Relaxed structures: P213 RuSi(100) on P-3m1 La2O3(0001)

3 cells of RuSi(100) on 5 of La2O3(0001), with [011] along [1-100]; the film is strained by +2.2% and −1.6% in the plane and −0.2% along its normal. The learned potential PET-MAD placed the film on the substrate, for up to three pairs of terminations. DFT then relaxed up to 6 Å on each side of the interface, with the rest of the substrate held and the rest of the film rigid, and the same atoms of each slab alone.

The strained slab of P213 RuSi(100) alone (60 Ru and 60 Si atoms), relaxed in r2SCAN+rVV10:
120
Lattice="0 6.7967 0 -9.8102 -3.3984 0 0 0 35.84" pbc="T T F"
Ru -6.669 -1.851 7.011
Ru -3.399 1.548 7.011
Ru -0.129 4.946 7.011
Si -7.726 0.358 7.089
Si -1.186 0.358 7.089
Si -4.456 3.756 7.089
Si -5.104 -0.114 7.741
Si -8.374 3.285 7.741
Si -1.834 3.285 7.741
Ru -9.345 -1.278 7.95
Ru -6.074 2.121 7.95
Ru -2.804 5.519 7.95
Si -7.344 -1.219 9.256
Ru -8.376 1.246 9.255
Ru -1.836 1.245 9.255
Si -4.074 2.179 9.256
Ru -5.106 4.644 9.255
Si -0.803 5.578 9.256
Si -3.46 -0.651 10.148
Si -6.73 2.747 10.148
Si -0.19 2.747 10.148
Ru -9.165 -2.964 10.287
Ru -5.895 0.434 10.287
Ru -2.625 3.832 10.287
Ru -6.775 -2.064 11.503
Ru -3.505 1.334 11.503
Ru -0.235 4.732 11.503
Si -7.824 0.432 11.644
Si -1.283 0.432 11.644
Si -4.553 3.831 11.644
Si -5.141 -0.143 12.479
Si -8.411 3.255 12.479
Si -1.871 3.255 12.479
Ru -9.26 -1.244 12.615
Ru -5.99 2.154 12.615
Ru -2.72 5.552 12.615
Ru -8.408 1.276 13.835
Ru -1.867 1.276 13.835
Ru -5.138 4.675 13.835
Si -7.351 -1.232 14.004
Si -4.081 2.166 14.004
Si -0.811 5.564 14.004
Si -3.497 -0.652 14.823
Si -6.767 2.746 14.823
Si -0.226 2.746 14.823
Ru -9.185 -2.948 14.962
Ru -5.915 0.451 14.962
Ru -2.645 3.849 14.962
Ru -6.766 -2.075 16.182
Ru -3.496 1.324 16.182
Ru -0.226 4.722 16.182
Si -7.822 0.436 16.347
Si -1.282 0.436 16.347
Si -4.552 3.835 16.347
Si -5.141 -0.143 17.172
Si -8.411 3.255 17.172
Si -1.871 3.255 17.172
Ru -9.26 -1.244 17.308
Ru -5.99 2.154 17.308
Ru -2.72 5.552 17.308
Ru -8.408 1.276 18.528
Ru -1.867 1.276 18.528
Ru -5.138 4.675 18.528
Si -7.351 -1.232 18.697
Si -4.081 2.166 18.697
Si -0.811 5.564 18.697
Si -3.497 -0.652 19.517
Si -6.767 2.746 19.517
Si -0.226 2.746 19.517
Ru -9.185 -2.948 19.655
Ru -5.915 0.451 19.655
Ru -2.645 3.849 19.655
Ru -6.766 -2.075 20.876
Ru -3.496 1.324 20.876
Ru -0.226 4.722 20.876
Si -7.822 0.436 21.04
Si -1.282 0.436 21.04
Si -4.552 3.835 21.04
Si -5.141 -0.143 21.866
Si -8.411 3.255 21.866
Si -1.871 3.255 21.866
Ru -9.26 -1.244 22.001
Ru -5.99 2.154 22.001
Ru -2.72 5.552 22.001
Ru -8.408 1.276 23.222
Ru -1.867 1.276 23.222
Ru -5.138 4.675 23.222
Si -7.351 -1.232 23.39
Si -4.081 2.166 23.39
Si -0.811 5.564 23.39
Si -3.497 -0.648 24.2
Si -6.767 2.75 24.2
Si -0.227 2.75 24.2
Ru -9.174 -2.962 24.344
Ru -5.903 0.436 24.344
Ru -2.633 3.835 24.344
Ru -6.77 -2.053 25.559
Ru -3.5 1.345 25.559
Ru -0.23 4.744 25.559
Si -7.828 0.468 25.712
Si -1.288 0.468 25.712
Si -4.558 3.867 25.712
Ru -9.294 -1.209 26.573
Si -5.119 -0.153 26.576
Ru -6.024 2.189 26.573
Si -8.389 3.245 26.576
Si -1.849 3.245 26.576
Ru -2.754 5.587 26.573
Ru -8.438 1.17 27.919
Ru -1.898 1.17 27.919
Ru -5.168 4.568 27.919
Si -7.335 -1.142 28.066
Si -4.065 2.256 28.066
Si -0.795 5.655 28.066
Ru -8.93 -2.861 28.784
Si -3.505 -0.633 28.777
Ru -5.66 0.537 28.784
Si -6.775 2.765 28.777
Si -0.235 2.765 28.777
Ru -2.39 3.935 28.784
